Relaxed surfaces of SrCu4Ga2 (I4/mmm)

Miller indices refer to the conventional cell with roughly a = 6.5 Å, c = 5.2 Å. A slab's termination, or an adsorbate's site, needn't be the most stable one. Unless it was free, the lattice is the bulk crystal's, which may come from another functional.

A (001) slab (16 Cu, 8 Ga and 4 Sr atoms), relaxed in r2SCAN:
28
Lattice="6.4804 0 0 0 6.4804 0 0 0 25.8496" pbc="T T F"
Ga 0 3.24 8.04
Sr 0 0 8.488
Cu 2.034 2.07 9.202
Cu 4.446 2.07 9.202
Cu 2.034 4.41 9.202
Cu 4.446 4.41 9.202
Ga 3.24 0 10.01
Ga 0 3.24 10.56
Cu 1.211 1.178 11.433
Cu 5.269 1.178 11.433
Cu 1.211 5.302 11.433
Cu 5.269 5.302 11.433
Sr 3.24 3.24 11.828
Ga 3.24 0 12.741
Ga 0 3.24 13.108
Sr 0 0 14.022
Cu 2.029 2.062 14.416
Cu 4.452 2.062 14.416
Cu 2.029 4.418 14.416
Cu 4.452 4.418 14.416
Ga 3.24 0 15.289
Ga 0 3.24 15.839
Cu 1.206 1.17 16.647
Cu 5.274 1.17 16.647
Cu 1.206 5.311 16.647
Cu 5.274 5.311 16.647
Sr 3.24 3.24 17.361
Ga 3.24 0 17.81
